Relaxed surfaces of Lu4Ni2PbGe4 (C2/m)

Miller indices refer to the conventional cell with roughly a = 15.4 Å, b = 4.2 Å, c = 7.0 Å, beta = 108.9°. A slab's termination, or an adsorbate's site, needn't be the most stable one. Unless it was free, the lattice is the bulk crystal's, which may come from another functional.

A (100) slab with Pb3 beyond the crystal's formula (8 Ge, 8 Lu, 4 Ni and 5 Pb atoms), relaxed in r2SCAN:
25
Lattice="4.1195 0 0 0 7.0533 0 0 0 31.7361" pbc="T T F"
Pb 0 4.739 7.107
Pb 0 2.016 8.65
Ge 0 6.22 9.518
Lu 2.06 4.304 9.972
Lu 2.06 0.715 10.834
Ge 0 2.826 11.53
Ni 0 5.367 11.798
Ni 2.06 3.285 12.704
Ge 2.06 5.755 12.903
Lu 0 0.776 13.593
Lu 0 4.29 14.539
Ge 2.06 2.294 14.869
Pb 2.06 6.564 15.868
Ge 2.06 3.78 16.867
Lu 0 1.784 17.197
Lu 0 5.298 18.143
Ge 2.06 0.319 18.833
Ni 2.06 2.788 19.032
Ni 0 0.707 19.938
Ge 0 3.248 20.206
Lu 2.06 5.359 20.902
Lu 2.06 1.77 21.764
Ge 0 6.907 22.218
Pb 0 4.058 23.086
Pb 0 1.335 24.629

A (100) slab with Pb beyond the crystal's formula (8 Ge, 8 Lu, 4 Ni and 3 Pb atoms), relaxed in r2SCAN:
23
Lattice="4.1195 0 0 0 7.0533 0 0 0 29.7049" pbc="T T F"
Pb 0 0.055 7.608
Ge 0 4.26 8.441
Lu 2.06 2.37 8.972
Lu 2.06 5.767 9.81
Ge 0 0.865 10.497
Ni 0 3.51 10.764
Ni 2.06 1.236 11.698
Ge 2.06 3.711 11.888
Lu 0 5.819 12.549
Lu 0 2.262 13.512
Ge 2.06 0.261 13.859
Pb 2.06 4.539 14.852
Ge 2.06 1.763 15.846
Lu 0 6.816 16.193
Lu 0 3.259 17.156
Ge 2.06 5.367 17.817
Ni 2.06 0.789 18.007
Ni 0 5.568 18.94
Ge 0 1.159 19.208
Lu 2.06 3.31 19.895
Lu 2.06 6.708 20.733
Ge 0 4.818 21.264
Pb 0 1.97 22.096

A (100) slab with Ge2Pb3 beyond the crystal's formula (6 Ge, 4 Lu, 2 Ni and 4 Pb atoms), relaxed in r2SCAN:
16
Lattice="4.1195 0 0 0 7.0533 0 0 0 25.0795" pbc="T T F"
Pb 0 2.073 7.488
Ge 2.06 0.166 7.906
Pb 2.06 4.548 8.801
Ge 2.06 1.697 9.984
Lu 0 6.805 10.234
Lu 0 3.309 11.158
Ge 2.06 5.286 11.817
Ni 2.06 0.675 12.158
Ni 0 5.889 12.921
Ge 0 1.277 13.262
Lu 2.06 3.255 13.921
Lu 2.06 6.812 14.845
Ge 0 4.866 15.095
Pb 0 2.016 16.279
Ge 0 6.397 17.174
Pb 2.06 4.491 17.592

A (100) slab with Ge2 beyond the crystal's formula (18 Ge, 16 Lu, 8 Ni and 4 Pb atoms), relaxed in r2SCAN:
46
Lattice="4.1195 0 0 0 14.1066 0 0 0 29.7049" pbc="T T F"
Pb 0 7.126 7.579
Ge 0 0.092 8.168
Ge 0 4.199 8.425
Ge 0 11.465 8.426
Lu 2.06 2.205 8.871
Lu 2.06 9.519 8.954
Lu 2.06 5.75 9.754
Lu 2.06 12.902 9.822
Ge 0 7.949 10.441
Ge 0 0.904 10.618
Ni 0 3.474 10.721
Ni 0 10.625 10.727
Ni 2.06 8.281 11.649
Ni 2.06 1.239 11.763
Ge 2.06 3.703 11.854
Ge 2.06 10.772 11.861
Lu 0 5.816 12.491
Lu 0 12.862 12.604
Lu 0 9.301 13.463
Lu 0 2.281 13.552
Ge 2.06 7.298 13.809
Ge 2.06 0.276 13.915
Pb 2.06 4.539 14.852
Pb 2.06 11.592 14.852
Ge 2.06 8.802 15.79
Ge 2.06 1.78 15.896
Lu 0 6.797 16.153
Lu 0 13.883 16.242
Lu 0 10.322 17.101
Lu 0 3.262 17.214
Ge 2.06 12.412 17.844
Ge 2.06 5.375 17.851
Ni 2.06 7.839 17.942
Ni 2.06 0.797 18.056
Ni 0 5.604 18.984
Ni 0 12.56 18.978
Ge 0 8.174 19.086
Ge 0 1.129 19.264
Lu 2.06 10.283 19.883
Lu 2.06 3.328 19.951
Lu 2.06 6.873 20.834
Lu 2.06 13.665 20.751
Ge 0 4.879 21.28
Ge 0 11.72 21.279
Ge 0 8.986 21.536
Pb 0 1.951 22.126

A (100) slab (16 Ge, 16 Lu, 8 Ni and 4 Pb atoms), relaxed in r2SCAN:
44
Lattice="4.1195 0 0 0 14.1066 0 0 0 29.7049" pbc="T T F"
Pb 0 0.058 7.625
Ge 0 11.375 8.4
Ge 0 4.313 8.756
Lu 2.06 2.352 9.008
Lu 2.06 9.57 9.059
Lu 2.06 5.946 9.696
Lu 2.06 12.844 9.865
Ge 0 7.978 10.405
Ge 0 0.776 10.527
Ni 0 10.692 10.773
Ni 0 3.156 10.925
Ni 2.06 1.338 11.689
Ni 2.06 8.3 11.678
Ge 2.06 3.807 11.808
Ge 2.06 10.771 11.928
Lu 0 5.853 12.429
Lu 0 12.869 12.609
Lu 0 9.313 13.51
Lu 0 2.294 13.574
Ge 2.06 0.292 13.834
Ge 2.06 7.313 13.854
Pb 2.06 4.56 14.798
Pb 2.06 11.571 14.907
Ge 2.06 1.733 15.87
Ge 2.06 8.818 15.851
Lu 0 13.838 16.131
Lu 0 6.818 16.195
Lu 0 3.263 17.096
Lu 0 10.278 17.276
Ge 2.06 5.36 17.777
Ge 2.06 12.324 17.896
Ni 2.06 0.687 18.015
Ni 2.06 7.831 18.027
Ni 0 12.975 18.779
Ni 0 5.439 18.932
Ge 0 1.249 19.178
Ge 0 8.153 19.3
Lu 2.06 3.287 19.84
Lu 2.06 10.186 20.009
Lu 2.06 6.561 20.646
Lu 2.06 13.779 20.696
Ge 0 11.818 20.949
Ge 0 4.756 21.304
Pb 0 1.966 22.08

A (100) slab (8 Ge, 8 Lu, 4 Ni and 2 Pb atoms), relaxed in r2SCAN with the first 9 atoms held:
22
Lattice="4.1195 0 0 0 7.0533 0 0 0 28.6892" pbc="T T F"
Ni 2.06 1.316 11.677
Ge 2.06 3.755 11.875
Lu 0 5.769 12.592
Lu 0 2.27 13.549
Ge 2.06 0.278 13.837
Pb 2.06 4.539 14.852
Ge 2.06 1.747 15.868
Lu 0 6.807 16.156
Lu 0 3.308 17.113
Pb 0 7.041 7.597
Ge 0 4.218 8.488
Lu 2.06 2.332 8.964
Lu 2.06 5.76 9.816
Ge 0 0.813 10.502
Ni 0 3.37 10.814
Ge 2.06 5.303 17.822
Ni 2.06 0.713 18.016
Ni 0 5.846 18.792
Ge 0 1.228 19.239
Lu 2.06 3.233 19.906
Lu 2.06 6.665 20.638
Ge 0 4.795 21.026

A (201) slab (12 Ge, 12 Lu, 6 Ni and 3 Pb atoms), relaxed in r2SCAN:
33
Lattice="4.1195 0 0 2.0598 11.9937 0 0 0 27.4375" pbc="T T F"
Lu 2.059 6.652 7.854
Ge 4.119 4.77 8.338
Ge 4.119 8.5 8.3
Lu 4.119 1.912 8.563
Pb 4.12 11.384 8.937
Ni 2.059 4.026 9.251
Ni 4.119 6.8 9.967
Lu 2.06 9.064 10.327
Ge 2.059 1.981 10.434
Ge 2.06 6.028 10.809
Lu 4.119 3.928 11.323
Lu 4.12 0.294 11.884
Ge 4.12 10.246 12.373
Lu 4.12 7.352 12.642
Ge 2.06 2.102 12.876
Ni 2.061 9.649 13.341
Pb 2.06 4.886 13.719
Ni 2.059 0.123 14.097
Ge 2.059 7.671 14.561
Lu 4.119 2.42 14.796
Ge 2.059 11.52 15.065
Lu 4.119 9.479 15.554
Lu 4.12 5.844 16.115
Ge 2.06 3.744 16.628
Ge 2.061 7.791 17.004
Lu 2.06 0.708 17.11
Ni 4.12 2.972 17.47
Ni 2.061 5.746 18.187
Pb 2.06 10.382 18.501
Lu 4.12 7.86 18.874
Ge 4.12 1.273 19.138
Ge 4.12 5.003 19.1
Lu 2.06 3.12 19.583

A (001) slab (8 Ge, 8 Lu, 4 Ni and 2 Pb atoms), relaxed in r2SCAN with the first 9 atoms held:
22
Lattice="4.1195 0 0 2.0598 7.657 0 0 0 28.1445" pbc="T T F"
Lu 2.06 2.802 11.711
Ni 2.06 5.716 11.707
Ge 4.12 0.44 11.978
Ge 4.12 4.871 12.564
Lu 4.12 7.434 13.862
Pb 4.12 2.316 14.282
Lu 2.06 4.856 14.702
Ge 2.06 7.418 16.001
Ge 4.12 4.192 16.586
Pb 4.12 0.109 7.55
Lu 2.06 2.654 8.237
Ge 2.06 5.213 9.364
Ge 4.12 1.804 9.873
Ni 4.12 4.193 10.041
Lu 4.12 7.135 10.174
Ni 4.12 6.466 16.498
Lu 2.06 1.837 16.94
Lu 2.06 5.22 18.354
Ni 4.12 0.638 18.62
Ge 4.12 3.069 18.903
Ge 4.12 7.069 18.85
Lu 2.06 1.747 20.22

A (40-1) slab (12 Ge, 12 Lu, 6 Ni and 3 Pb atoms), relaxed in r2SCAN:
33
Lattice="4.1195 0 0 2.0598 13.6634 0 0 0 25.9513" pbc="T T F"
Ge 2.06 6.547 7.759
Ge 2.06 2.355 7.876
Lu 4.121 4.296 7.982
Ni 4.12 7.084 8.605
Pb 4.12 11.899 8.96
Lu 4.12 0.897 9.154
Lu 2.059 9.234 9.296
Ni 2.061 2.697 10.289
Lu 2.06 5.738 10.479
Ge 4.119 7.844 10.754
Ge 4.12 3.635 10.874
Ge 2.06 0.469 11.308
Ge 4.12 10.235 11.465
Lu 2.06 12.138 11.806
Ni 4.12 1.492 12.053
Lu 2.059 8.697 12.862
Pb 4.12 5.984 12.976
Lu 2.06 3.271 13.09
Ni 4.12 10.476 13.898
Lu 4.119 13.493 14.145
Ge 4.12 1.733 14.486
Ge 2.06 11.499 14.644
Ge 4.119 8.333 15.077
Ge 4.12 4.124 15.198
Lu 2.059 6.23 15.473
Ni 2.059 9.272 15.662
Lu 2.06 2.734 16.655
Lu 4.119 11.071 16.797
Pb 4.119 0.069 16.991
Ni 4.119 4.884 17.346
Lu 4.119 7.673 17.97
Ge 2.059 9.613 18.076
Ge 2.059 5.421 18.192

A (60-1) slab (20 Ge, 20 Lu, 10 Ni and 5 Pb atoms), relaxed in r2SCAN with the first 22 atoms held:
55
Lattice="4.1195 0 0 2.0598 19.9991 0 0 0 29.1818" pbc="T T F"
Ni 2.06 10.458 12.559
Ge 2.06 4.069 12.721
Lu 2.06 17.141 12.921
Lu 4.12 5.975 13.318
Ge 2.06 8.113 13.257
Lu 2.06 13.481 13.313
Pb 4.12 19.728 13.316
Ge 4.12 11.344 13.374
Lu 4.12 2.315 13.71
Ge 4.12 15.388 13.91
Ni 4.12 8.998 14.072
Ni 2.06 3.882 15.11
Ge 4.12 17.492 15.272
Lu 2.06 10.566 15.471
Ge 2.06 1.537 15.808
Ge 4.12 4.768 15.924
Lu 2.06 6.906 15.864
Pb 4.12 13.152 15.866
Lu 2.06 19.398 15.868
Lu 2.06 15.738 16.261
Ge 4.12 8.812 16.46
Ni 4.12 2.423 16.622
Ge 2.06 17.404 7.802
Lu 4.12 19.322 7.851
Ge 4.12 1.442 8.209
Lu 4.12 15.668 8.712
Ni 2.06 1.729 9.216
Ge 2.06 10.498 10.133
Ni 2.06 16.897 10.228
Lu 4.12 3.632 10.344
Pb 2.06 6.28 10.547
Ge 2.06 14.499 10.551
Lu 4.12 12.377 10.669
Ge 4.12 17.885 10.723
Lu 2.06 19.957 10.684
Lu 4.12 8.86 11.165
Ge 2.06 1.938 11.477
Ni 4.12 15.528 11.517
Ni 4.12 17.38 17.649
Ge 4.12 10.952 17.709
Lu 2.06 4.01 18.025
Lu 2.06 12.944 18.415
Ge 4.12 15.089 18.435
Lu 2.06 0.508 18.454
Pb 4.12 6.651 18.633
Ge 2.06 18.33 18.559
Lu 2.06 9.297 18.848
Ge 4.12 2.402 19.115
Ni 2.06 15.9 19.109
Ni 4.12 11.286 19.963
Lu 4.12 17.444 20.554
Ge 2.06 11.597 20.927
Pb 4.12 0.104 20.982
Lu 4.12 13.843 21.169
Ge 2.06 15.749 21.543

A (401) slab (16 Ge, 16 Lu, 8 Ni and 4 Pb atoms), relaxed in r2SCAN with the first 17 atoms held:
44
Lattice="4.1195 0 0 2.0598 18.1263 0 0 0 27.9248" pbc="T T F"
Lu 4.12 12.651 11.862
Lu 4.12 16.242 12.38
Ni 2.06 2.965 12.531
Ni 4.12 0.864 12.579
Lu 4.12 5.713 12.73
Lu 4.12 9.304 13.249
Ge 4.12 3.022 13.733
Ge 2.06 11.246 13.78
Pb 2.06 14.211 13.962
Ge 2.06 17.177 14.145
Ge 2.06 7.275 14.192
Lu 2.06 0.993 14.676
Lu 2.06 4.583 15.195
Ni 2.06 9.432 15.346
Ni 4.12 7.331 15.393
Lu 4.12 12.181 15.545
Lu 4.12 15.771 16.063
Lu 2.06 14.585 7.878
Ge 4.12 16.547 7.919
Pb 2.06 1.331 8.312
Ge 4.12 12.804 8.736
Lu 4.12 10.067 9.642
Ni 2.06 12.274 9.781
Lu 2.06 17.364 9.831
Ni 4.12 15.135 9.904
Lu 4.12 2.862 10.464
Pb 2.06 7.644 10.747
Ge 2.06 4.721 10.884
Ge 2.06 14.558 10.895
Ge 2.06 0.859 11.306
Ge 2.06 10.574 11.428
Ge 2.059 17.846 16.496
Ge 4.12 9.43 16.693
Ge 2.06 13.856 17.024
Ge 4.12 5.555 17.054
Pb 4.12 2.648 17.165
Lu 2.06 7.404 17.354
Ni 4.12 13.365 18.013
Ni 2.06 16.158 18.134
Lu 2.061 11.046 18.16
Lu 2.06 0.26 18.269
Ge 4.12 15.647 19.174
Ge 4.12 11.99 19.958
Lu 2.06 13.9 20.092
